Relaxed structures from a DFT study of an O vacancy near the interface of amorphous Al2O3 on amorphous In3GaZn2O8

They can include metastable forms and reference structures, such as a clean host or a free molecule. Learned potentials proposed many of the starting structures, and made any amorphous part.

A periodic cell (Al52Ga10In30O157Zn20, charge +2), relaxed in r2SCAN:
269
Lattice="11 0 0 0 11 0 0 0 26.1985" pbc="T T T"
Al 7.112 7.183 0.148
In 8.061 3.715 0.175
O 0.389 10.078 0.187
O 5.405 6.922 0.402
Zn 3.574 0.132 0.563
O 7.572 8.802 0.554
In 2.553 3.644 0.661
Zn 6.347 10.19 0.827
O 5.876 3.339 1.023
O 7.724 5.693 0.951
In 3.43 7.425 1.134
O 1.251 7.791 1.234
In 9.517 9.037 1.23
Ga 5.654 5.242 1.285
O 3.728 5.16 1.524
Zn 0.023 2.36 1.669
O 9.292 3.137 1.654
In 0.299 5.973 1.662
O 3.247 9.613 1.71
O 3.299 1.885 1.797
Zn 1.333 9.785 1.997
O 1.062 3.937 2.357
O 9.596 7.204 2.396
O 5.744 10.958 2.437
O 0.817 0.778 2.624
In 5.396 2.026 2.582
O 8.902 10.53 2.553
Zn 8.283 5.691 2.883
O 6.232 5.627 3.073
O 3.92 7.315 3.162
Ga 2.381 1.528 3.462
Zn 8.842 2.786 3.485
Zn 4.199 5.055 3.528
O 0.222 9.366 3.648
In 4.244 9.438 3.598
Ga 10.281 0.008 3.698
O 7.181 1.909 3.785
O 0.679 6.444 3.761
O 4.713 3.264 4.07
O 9.409 4.569 4.074
In 7.266 10.694 4.136
Ga 10.243 7.623 4.177
O 3.461 0.29 4.318
O 6.135 8.944 4.28
In 0.672 4.341 4.414
Zn 2.43 7.051 4.409
O 10.009 1.596 4.543
In 6.376 6.942 4.767
O 1.799 2.531 4.914
O 2.762 5.209 4.879
O 8.536 7.183 4.991
O 2.965 8.683 5.295
Zn 1.203 9.436 5.399
In 6.294 2.849 5.519
O 8.975 10.229 5.454
O 6.835 4.984 5.743
O 6.37 0.525 5.946
O 10.858 8.061 5.941
Zn 4.311 0.545 6.039
In 8.955 4.934 6.141
In 3.079 3.906 6.366
O 0.153 4.819 6.373
O 5.096 6.885 6.395
In 9.181 1.092 6.457
Zn 1.21 1.538 6.551
O 4.53 2.418 6.62
O 8.094 2.935 6.716
In 8.926 8.429 6.854
O 1.12 10.627 6.87
Zn 0.392 6.549 7.141
In 3.881 8.285 7.201
Zn 5.842 5.403 7.386
O 10.624 2.086 7.451
O 4.317 10.34 7.615
O 9.352 6.404 7.661
O 2.141 2.735 7.811
O 1.79 7.747 7.913
O 7.179 8.744 7.925
In 6.45 10.767 7.981
O 4.142 4.689 8.161
Ga 0.935 9.457 8.25
O 8.395 0.542 8.354
In 4.043 2.501 8.736
In 7.797 2.762 8.847
O 10.173 9.126 8.789
O 5.98 1.687 8.92
O 6.839 4.78 8.96
In 0.382 2.995 9.124
Zn 8.642 5.58 9.283
O 4.392 8.059 9.285
O 9.452 3.835 9.725
Zn 2.279 7.508 9.867
In 6.579 8.154 9.882
O 1.837 9.639 9.857
In 3.988 10.12 9.897
O 3.277 1.068 10.049
In 4.817 5.176 10.122
In 9.26 0.058 10.178
O 6.131 10.2 10.174
O 10.872 1.297 10.342
O 1.828 3.718 10.421
O 8.501 7.198 10.403
Ga 10.161 8.035 10.351
O 0.524 6.879 10.627
Zn 1.505 0.41 10.69
O 4.656 3.218 10.749
Zn 5.992 1.614 10.924
O 7.98 1.667 10.88
O 3.208 6.309 11.089
O 6.027 6.494 11.156
O 9.868 9.506 11.514
Ga 3.011 2.72 11.575
In 9.227 2.964 11.888
In 1.43 5.289 11.862
O 3.768 9.539 12.012
Zn 7.872 6.412 12.154
O 2.111 1.267 12.342
In 4.509 7.485 12.305
O 10.821 4.028 12.486
O 5.317 1.215 12.67
O 7.982 4.565 12.657
O 6.285 8.561 12.669
O 2.904 4.058 12.849
Zn 5.556 10.335 12.769
O 10.033 1.401 13.293
Ga 9.963 8.96 13.293
O 8.745 7.556 13.505
Ga 0.85 1.44 13.62
In 2.487 9.498 13.642
O 0.668 8.381 13.705
O 3.413 7.558 14.009
O 0.966 5.653 14.052
Ga 5.903 2.035 14.171
Al 10.989 4.23 14.212
O 5.64 3.885 14.257
Al 7.441 4.217 14.287
O 7.713 2.434 14.446
Zn 3.8 4.498 14.383
In 7.184 8.541 14.556
O 6.378 10.475 14.646
O 1.309 10.94 14.587
O 0.94 2.867 14.771
O 9.436 9.93 14.807
Al 0.809 7.106 14.937
In 9.183 1.099 15.197
O 9.558 4.45 15.255
O 7.312 5.694 15.36
O 3.113 9.423 15.733
O 10.262 7.274 15.835
Al 3.662 7.668 15.843
O 5.27 1.59 15.9
O 4.066 5.808 15.903
O 5.65 7.711 15.915
Al 8.993 6.033 15.969
O 1.954 6.942 16.241
Al 6.168 0.086 16.258
O 3.025 3.584 16.277
Al 9.81 8.965 16.282
Al 1.844 10.541 16.265
Al 5.781 5.899 16.379
Al 1.268 2.672 16.526
O 8.125 8.435 16.599
O 7.862 0.416 16.744
Al 2.415 5.26 16.731
O 2.115 1.168 16.843
O 10.424 2.066 16.769
Al 4.585 2.932 16.876
O 0.318 9.72 16.951
O 0.696 4.371 17.051
Al 9.791 3.695 17.249
O 5.761 4.239 17.199
Al 6.56 8.291 17.449
O 5.537 9.881 17.385
O 8.91 5.284 17.578
O 8.059 2.969 17.735
O 3.915 7.769 17.896
O 6.617 6.463 17.982
Al 7.296 4.545 18.065
Al 7.962 1.315 18.248
O 2.617 10.302 18.227
Al 4.11 9.437 18.32
O 4.241 2.125 18.374
O 2.57 5.351 18.511
Al 2.593 1.208 18.638
Al 0.88 9.626 18.675
O 1.438 2.61 18.759
Al 1.058 4.406 19.007
O 6.494 0.717 19.058
O 10.182 3.54 19.121
Al 2.839 6.997 19.06
O 6.895 8.631 19.182
O 1.439 8.043 19.256
O 10.215 9.064 19.318
O 9.259 0.852 19.366
Al 10.834 1.869 19.387
O 0.025 5.793 19.412
O 0.748 0.244 19.495
Al 7.268 6.926 19.706
O 7.499 4.842 19.825
Al 5.114 1.668 19.856
Al 9.446 5.08 19.963
Al 10.759 7.435 19.959
Al 6.363 10.162 20.021
O 4.609 9.537 20.089
O 8.972 6.873 20.173
Al 9.381 10.289 20.232
O 3.401 1.047 20.31
O 3.569 6.739 20.669
O 6.041 2.881 20.831
O 1.673 4.346 20.92
O 6.103 6.573 21.04
O 7.841 10.005 21.04
O 0.284 1.926 21.184
Al 6.213 4.681 21.185
O 5.632 0.437 21.323
Al 3.802 10.64 21.296
Al 0.81 0.252 21.355
Al 2.992 5.336 21.517
O 2.06 10.003 21.451
O 0.5 7.266 21.642
O 9.845 4.622 21.668
O 10.335 10.362 21.71
Al 4.852 7.542 21.926
Al 1.246 3.042 22.045
O 4.416 4.417 22.011
Al 6.469 1.773 22.207
Al 1.62 8.493 22.322
Al 0.274 5.617 22.558
O 7.241 4.775 22.655
O 3.309 8.181 22.742
Al 7.553 9.498 22.679
O 8.14 2.168 22.77
O 2.678 2.305 22.829
O 5.883 8.9 22.766
Al 8.792 3.897 22.906
O 2.217 5.799 23.065
O 3.9 10.847 23.113
O 0.871 0.432 23.405
Al 4.026 3.298 23.35
O 0.573 3.886 23.376
O 8.998 8.88 23.433
O 4.948 6.491 23.537
Al 10.402 10.076 23.453
O 5.461 2.304 23.574
O 7.049 10.952 23.62
Al 2.572 0.772 23.747
O 10.223 6.059 23.848
Al 6.484 5.732 23.941
O 0.71 8.873 23.864
Al 5.356 10.285 23.914
Al 3.275 6.899 23.967
Al 8.209 1.182 24.31
Al 9.305 7.379 24.355
O 9.717 0.301 24.635
O 9.262 3.673 24.641
O 7.594 6.918 24.651
Al 10.996 3.881 25.01
O 6.359 4.511 25.144
O 3.874 3.359 25.155
Al 0.483 0.628 25.36
O 2.329 0.668 25.44
Al 5.67 2.895 25.357
O 2.598 7.623 25.372
O 7.21 1.885 25.57
O 5.089 10.47 25.619
Al 0.908 8.36 25.66
O 10.16 7.813 25.831
O 0.371 2.325 25.897
O 0.905 4.935 26.104

A periodic cell (Al52Ga10In30O157Zn20), relaxed in r2SCAN:
269
Lattice="11 0 0 0 11 0 0 0 26.1985" pbc="T T T"
Al 6.863 7.54 0.131
O 0.291 10.007 0.167
O 7.417 9.185 0.334
In 8.535 4.212 0.374
O 5.225 7.08 0.411
Zn 6.849 0.084 0.694
Zn 3.606 0.305 0.728
In 2.681 3.678 0.697
O 7.503 6.072 1.004
In 3.252 7.381 1.09
O 1.097 7.686 1.148
In 9.374 9.125 1.095
O 5.987 3.456 1.274
Ga 5.686 5.388 1.377
In 10.963 5.825 1.377
Zn 10.99 2.391 1.6
O 9.12 2.65 1.596
O 3.777 5.208 1.584
O 3.187 9.646 1.646
O 3.313 1.973 1.919
Zn 1.271 9.72 1.94
O 1.05 3.901 2.294
O 5.816 0.116 2.39
O 9.304 7.594 2.501
O 8.836 10.639 2.489
O 0.813 0.794 2.552
In 5.347 2.148 2.766
Zn 8.239 5.951 2.91
O 3.75 7.367 3.127
O 6.167 5.763 3.187
Ga 10.281 0.112 3.537
Ga 2.303 1.541 3.464
Zn 8.787 2.806 3.456
In 4.191 9.445 3.521
Zn 4.149 5.223 3.585
O 0.505 6.504 3.647
O 0.212 9.465 3.646
O 7.131 1.982 3.939
O 9.294 4.612 3.979
Ga 10.177 7.76 4.142
In 7.217 10.729 4.112
O 3.438 0.312 4.292
O 4.635 3.429 4.263
In 0.596 4.435 4.301
Zn 2.227 7.127 4.32
O 6.053 8.994 4.277
O 9.967 1.582 4.552
O 1.725 2.561 4.894
O 2.629 5.303 4.887
In 6.352 7.023 4.864
O 8.493 7.154 5.079
O 2.91 8.694 5.282
Zn 1.172 9.514 5.379
O 8.844 10.191 5.509
In 6.272 2.876 5.65
O 6.792 5.005 5.823
O 10.825 8.119 5.924
Zn 4.284 0.482 6.025
O 6.325 0.509 5.983
In 8.904 5.009 6.08
In 3.111 3.831 6.179
O 0.042 4.832 6.283
In 9.116 1.073 6.438
Zn 1.15 1.571 6.531
O 5.076 6.925 6.471
O 4.481 2.34 6.659
O 8.103 2.951 6.76
In 8.89 8.451 6.882
O 1.179 10.647 6.892
Zn 0.353 6.553 7.065
In 3.786 8.29 7.192
Zn 5.804 5.421 7.438
O 10.584 1.942 7.53
O 4.269 10.324 7.638
O 2.082 2.831 7.744
O 9.355 6.439 7.687
O 1.727 7.743 7.921
O 7.144 8.748 7.981
In 6.398 10.77 8
O 4.126 4.676 8.165
Ga 0.902 9.466 8.241
O 8.338 0.539 8.366
In 3.965 2.536 8.724
O 10.142 9.165 8.813
O 5.928 1.707 8.931
In 7.772 2.76 8.864
O 6.823 4.782 9.009
In 0.361 3.009 9.094
Zn 8.627 5.589 9.27
O 4.318 8.065 9.308
O 9.447 3.846 9.723
Zn 2.256 7.5 9.864
In 6.529 8.163 9.908
O 1.781 9.654 9.867
In 3.928 10.136 9.891
O 3.2 1.091 10.027
In 4.799 5.163 10.126
In 9.247 0.06 10.155
O 6.061 10.211 10.209
O 10.813 1.356 10.412
O 1.798 3.709 10.422
O 8.475 7.203 10.42
Ga 10.134 8.039 10.354
Zn 1.439 0.423 10.686
O 0.505 6.897 10.66
O 4.619 3.212 10.765
Zn 5.96 1.628 10.925
O 7.952 1.666 10.884
O 3.181 6.293 11.098
O 5.997 6.493 11.173
O 9.844 9.512 11.524
Ga 2.976 2.704 11.571
In 9.254 2.941 11.853
In 1.413 5.284 11.869
O 3.731 9.542 12.013
Zn 7.859 6.381 12.148
O 2.089 1.244 12.346
In 4.474 7.49 12.3
O 10.813 4.036 12.497
O 7.983 4.536 12.645
O 5.3 1.215 12.682
O 6.25 8.568 12.678
Zn 5.537 10.34 12.754
O 2.874 4.037 12.855
O 10.014 1.396 13.3
Ga 9.931 8.945 13.292
O 8.711 7.545 13.509
Ga 0.828 1.427 13.622
In 2.449 9.492 13.633
O 0.634 8.364 13.715
O 3.379 7.551 14.003
O 0.958 5.637 14.09
Ga 5.9 2.018 14.189
O 5.657 3.871 14.245
Al 10.979 4.212 14.224
Al 7.473 4.197 14.289
Zn 3.823 4.462 14.361
O 7.704 2.412 14.472
In 7.155 8.541 14.563
O 1.271 10.925 14.589
O 6.371 10.484 14.661
O 0.944 2.852 14.764
O 9.408 9.912 14.808
Al 0.781 7.101 14.954
In 9.162 1.074 15.204
O 9.51 4.441 15.213
O 7.297 5.681 15.36
O 3.083 9.414 15.712
Al 3.65 7.665 15.833
O 5.266 1.579 15.922
O 4.05 5.792 15.871
O 10.233 7.267 15.854
O 5.632 7.702 15.907
Al 8.975 6.01 15.973
Al 6.164 0.076 16.287
O 3.025 3.549 16.259
O 1.936 6.934 16.251
Al 9.779 8.966 16.298
Al 1.828 10.531 16.262
Al 5.765 5.886 16.371
Al 1.253 2.64 16.53
O 8.097 8.449 16.616
O 10.407 2.048 16.713
Al 2.387 5.218 16.659
O 7.858 0.396 16.775
O 2.12 1.146 16.841
Al 4.563 2.902 16.907
O 0.286 9.739 16.948
O 0.668 4.349 16.996
O 5.737 4.222 17.202
Al 9.778 3.643 17.256
O 5.502 9.859 17.381
Al 6.538 8.29 17.469
O 8.902 5.241 17.576
O 8.044 2.934 17.76
O 3.874 7.777 17.846
O 6.61 6.457 17.949
Al 7.273 4.51 18.069
O 2.601 10.292 18.223
Al 7.944 1.277 18.3
Al 4.088 9.428 18.334
O 4.235 2.085 18.408
O 2.547 5.318 18.425
Al 2.581 1.176 18.673
O 1.434 2.594 18.705
Al 0.837 9.666 18.679
Al 2.696 6.991 18.894
Al 1.052 4.399 18.991
O 6.486 0.632 19.093
O 10.217 3.543 19.095
O 1.356 8.064 19.186
O 6.835 8.602 19.225
O 10.175 9.119 19.32
O 9.315 0.918 19.372
O 0.037 5.828 19.363
Al 10.886 1.888 19.469
O 0.792 0.24 19.562
Al 7.232 6.882 19.694
O 7.505 4.854 19.807
Al 5.131 1.634 19.893
Al 9.439 5.105 19.866
Al 10.716 7.471 19.94
O 8.951 6.891 20.095
O 4.511 9.434 20.139
Al 6.365 10.064 20.21
Al 9.453 10.383 20.272
O 3.383 1.021 20.37
O 3.406 6.798 20.498
O 6.128 2.859 20.794
O 1.722 4.314 20.82
O 5.926 6.487 20.861
O 7.929 10.219 21.066
O 0.428 1.952 21.208
Al 6.171 4.68 21.178
O 5.605 0.455 21.323
Al 4.746 7.804 21.322
Al 2.993 5.363 21.412
Al 3.865 10.677 21.45
Al 0.934 0.263 21.485
O 9.841 4.676 21.541
O 2.166 9.946 21.559
O 0.426 7.322 21.653
O 10.427 10.382 21.734
O 4.424 4.437 21.867
O 6 8.854 22.043
Al 1.366 3.103 22.073
Al 6.659 1.779 22.153
Al 1.711 8.419 22.376
Al 0.151 5.656 22.5
O 8.251 2.339 22.739
O 7.181 4.859 22.688
O 3.49 7.988 22.717
Al 7.406 9.619 22.654
Al 8.866 4.158 22.949
O 2.108 5.838 22.927
O 2.782 2.618 23.076
O 3.973 0.027 23.267
O 0.459 3.95 23.277
O 1.043 0.584 23.358
O 8.841 8.873 23.381
Al 10.272 9.968 23.419
O 7.003 0.119 23.518
O 5.548 2.301 23.516
Al 4.227 3.634 23.556
O 9.762 5.908 23.66
O 0.676 8.898 23.834
Al 2.651 1.012 23.877
Al 3.279 6.714 23.968
Al 5.419 0.574 24.13
Al 6.425 5.547 24.15
O 4.657 5.601 24.07
Al 9.039 7.346 24.289
Al 8.601 1.653 24.398
O 9.806 0.311 24.529
O 9.368 3.411 24.646
O 7.313 7.007 24.66
Al 0.154 3.696 24.969
Al 0.53 0.519 25.308
O 4.133 3.271 25.35
O 6.781 4.278 25.273
O 2.483 7.556 25.266
O 2.333 0.558 25.511
Al 0.81 8.301 25.607
O 7.442 1.712 25.722
O 10.024 7.795 25.676
O 5.173 0.778 25.843
Al 5.889 2.767 25.778
O 0.396 2.194 25.864
O 1.181 4.785 25.89

A periodic cell (Al52Ga10In30O157Zn20), relaxed in r2SCAN:
269
Lattice="11 0 0 0 11 0 0 0 26.1985" pbc="T T T"
O 0.351 10.049 0.13
O 7.407 9.351 0.224
In 8.232 3.46 0.366
O 5.362 7.125 0.458
Zn 6.674 0.052 0.699
In 2.567 3.639 0.678
Zn 3.555 0.252 0.779
O 9.273 5.104 1.041
Ga 5.71 5.26 1.046
O 5.979 3.2 1.103
In 3.356 7.398 1.121
In 9.245 9.016 1.109
O 1.167 7.717 1.169
O 3.822 5.167 1.433
In 0.118 5.911 1.484
Zn 0.044 2.344 1.589
O 9.186 2.195 1.698
O 3.198 9.58 1.727
Zn 1.255 9.703 1.928
O 3.257 1.966 1.972
O 1.017 3.924 2.277
O 9.408 7.433 2.445
O 5.767 10.994 2.536
O 0.828 0.738 2.567
O 8.819 10.438 2.597
In 5.351 2.066 2.7
O 6.498 5.679 2.738
Zn 8.433 5.668 2.693
O 3.897 7.218 3.163
Zn 4.117 5.118 3.414
Ga 10.292 0.043 3.509
Ga 2.306 1.474 3.505
Zn 8.861 2.683 3.509
In 4.264 9.415 3.556
O 0.556 6.457 3.652
O 0.221 9.396 3.654
O 7.154 1.912 3.909
O 9.418 4.459 4.03
Ga 10.184 7.699 4.138
O 4.719 3.443 4.162
In 7.228 10.648 4.159
In 0.621 4.371 4.336
Zn 2.305 7.062 4.324
O 6.11 8.871 4.287
O 3.392 0.234 4.355
O 10.024 1.456 4.609
In 6.402 6.847 4.598
O 2.651 5.221 4.819
O 1.74 2.532 4.91
O 8.531 7.091 5.051
O 2.941 8.634 5.262
Zn 1.201 9.465 5.366
In 6.294 2.826 5.588
O 8.802 10.133 5.603
O 6.826 4.947 5.68
O 10.841 8.076 5.925
Zn 4.279 0.463 6.046
O 6.311 0.473 5.991
In 8.938 4.971 6.064
In 3.117 3.844 6.203
O 0.093 4.804 6.333
O 5.157 6.884 6.316
In 9.139 1.019 6.474
Zn 1.163 1.538 6.539
O 4.495 2.344 6.614
O 8.109 2.921 6.748
In 8.861 8.379 6.857
O 1.192 10.614 6.874
Zn 0.373 6.538 7.072
In 3.881 8.217 7.145
Zn 5.854 5.417 7.328
O 10.601 1.92 7.549
O 4.289 10.271 7.635
O 9.348 6.4 7.677
O 2.103 2.806 7.752
O 1.768 7.719 7.909
O 7.159 8.729 8.019
In 6.417 10.741 8.003
O 4.154 4.682 8.097
Ga 0.917 9.432 8.22
O 8.339 0.538 8.399
In 3.991 2.524 8.702
In 7.775 2.751 8.85
O 10.162 9.145 8.817
O 5.936 1.69 8.926
O 6.818 4.793 8.941
In 0.367 3.012 9.091
Zn 8.622 5.583 9.269
O 4.359 8.003 9.271
O 9.438 3.839 9.728
Zn 2.264 7.484 9.844
In 6.545 8.148 9.93
O 1.795 9.643 9.851
In 3.929 10.101 9.857
O 3.233 1.077 10.014
In 4.807 5.199 10.057
In 9.267 0.064 10.173
O 6.047 10.192 10.237
O 10.833 1.358 10.425
O 1.789 3.73 10.42
O 8.491 7.184 10.437
Ga 10.143 8.039 10.356
Zn 1.47 0.427 10.666
O 4.617 3.244 10.729
O 0.516 6.901 10.672
Zn 5.955 1.651 10.921
O 7.952 1.67 10.897
O 3.188 6.29 11.087
O 6.004 6.475 11.185
O 9.842 9.507 11.536
Ga 2.983 2.734 11.554
In 9.253 2.953 11.856
In 1.409 5.296 11.876
O 3.723 9.525 12
Zn 7.867 6.383 12.167
O 2.099 1.273 12.331
In 4.472 7.473 12.304
O 10.804 4.053 12.515
O 5.297 1.222 12.676
O 7.981 4.539 12.671
O 6.241 8.566 12.688
Zn 5.538 10.344 12.69
O 2.868 4.049 12.857
O 10.024 1.418 13.31
Ga 9.931 8.951 13.306
O 8.705 7.555 13.531
Ga 0.843 1.46 13.612
In 2.458 9.499 13.636
O 0.633 8.385 13.751
O 3.381 7.564 14.013
O 0.953 5.658 14.102
Ga 5.887 1.998 14.202
Al 10.977 4.232 14.242
O 5.625 3.857 14.253
Al 7.421 4.194 14.292
Zn 3.789 4.446 14.389
O 7.688 2.42 14.492
In 7.149 8.576 14.564
O 1.298 10.957 14.579
O 6.362 10.518 14.664
O 0.949 2.872 14.779
O 9.401 9.929 14.817
Al 0.771 7.112 14.983
In 9.171 1.098 15.208
O 9.54 4.458 15.276
O 7.284 5.671 15.373
O 3.071 9.422 15.74
Al 3.639 7.671 15.837
O 5.255 1.59 15.949
O 4.037 5.799 15.888
O 10.223 7.284 15.883
O 5.619 7.713 15.911
Al 8.96 6.025 15.996
Al 6.177 0.102 16.297
O 3.017 3.559 16.296
O 1.933 6.942 16.276
Al 9.768 8.988 16.312
Al 1.811 10.552 16.257
Al 5.751 5.885 16.377
Al 1.236 2.658 16.549
O 8.08 8.462 16.616
O 10.398 2.078 16.725
Al 2.387 5.231 16.708
O 7.873 0.411 16.788
O 2.088 1.157 16.878
Al 4.551 2.902 16.945
O 0.678 4.371 17.038
O 0.279 9.772 16.951
O 5.718 4.229 17.224
Al 9.77 3.683 17.261
O 5.504 9.893 17.399
Al 6.517 8.294 17.457
O 8.875 5.272 17.609
O 8.04 2.972 17.749
O 3.877 7.79 17.868
O 6.581 6.464 17.955
Al 7.248 4.526 18.098
Al 7.973 1.328 18.292
Al 4.083 9.444 18.325
O 2.6 10.306 18.273
O 4.203 2.102 18.453
O 2.549 5.355 18.485
Al 2.54 1.196 18.705
Al 0.822 9.695 18.691
O 1.418 2.627 18.757
Al 2.674 7.041 18.908
Al 1.037 4.424 19.028
O 6.481 0.747 19.065
O 10.186 3.557 19.122
O 1.298 8.063 19.139
O 6.781 8.62 19.206
O 10.148 9.154 19.298
O 9.301 0.946 19.403
O 0 5.829 19.378
Al 10.871 1.921 19.535
O 0.776 0.27 19.581
Al 7.201 6.9 19.678
O 7.435 4.857 19.851
Al 9.401 5.104 19.892
Al 10.652 7.487 19.888
Al 5.096 1.706 19.961
O 8.908 6.896 20.05
Al 6.386 10.207 20.058
O 4.564 9.436 20.16
Al 9.457 10.405 20.284
O 3.306 1.046 20.401
O 3.348 6.968 20.57
O 5.979 2.903 20.949
O 1.694 4.394 20.885
O 5.941 6.575 20.912
O 7.897 10.088 20.969
O 5.569 0.451 21.29
O 0.433 1.98 21.26
Al 6.124 4.713 21.28
Al 4.794 7.876 21.308
Al 2.925 5.497 21.437
Al 3.799 10.674 21.378
Al 0.965 0.263 21.523
O 2.124 9.82 21.495
O 9.763 4.694 21.587
O 0.261 7.352 21.603
O 10.409 10.437 21.757
O 4.349 4.622 21.932
Al 1.382 3.132 22.125
Al 6.513 1.75 22.374
Al 1.651 8.273 22.352
O 5.931 8.944 22.373
Al -0.001 5.724 22.495
Al 7.49 9.739 22.645
O 8.179 2.466 22.669
O 7.093 4.938 22.824
O 2.055 6.273 22.87
O 3.689 8.128 22.872
O 2.854 2.608 23.013
Al 8.76 4.173 22.996
O 3.945 10.826 23.189
O 1.192 0.592 23.339
O 0.599 4.132 23.324
O 7.277 0.304 23.359
O 8.86 8.904 23.398
Al 10.31 9.947 23.433
Al 4.2 3.709 23.592
O 5.579 2.574 23.686
O 9.686 5.967 23.692
O 0.697 8.855 23.818
Al 4.797 9.377 23.789
Al 2.838 1.015 23.893
Al 3.292 6.784 24.058
Al 8.487 1.459 24.164
O 4.593 5.62 24.191
Al 6.388 5.678 24.276
Al 8.985 7.393 24.373
O 9.898 0.354 24.474
O 9.354 3.445 24.618
O 7.231 7.195 24.629
Al 0.073 3.823 24.983
Al 0.599 0.584 25.254
O 3.939 3.238 25.349
O 2.543 7.673 25.323
O 2.387 0.56 25.501
O 7.433 1.778 25.576
Al 5.612 2.379 25.58
Al 0.825 8.368 25.633
O 6.725 4.773 25.699
O 10.047 7.831 25.711
Al 6.223 8.293 25.676
O 0.509 2.299 25.833
O 1.047 4.931 25.962
O 5.116 0.757 26.052
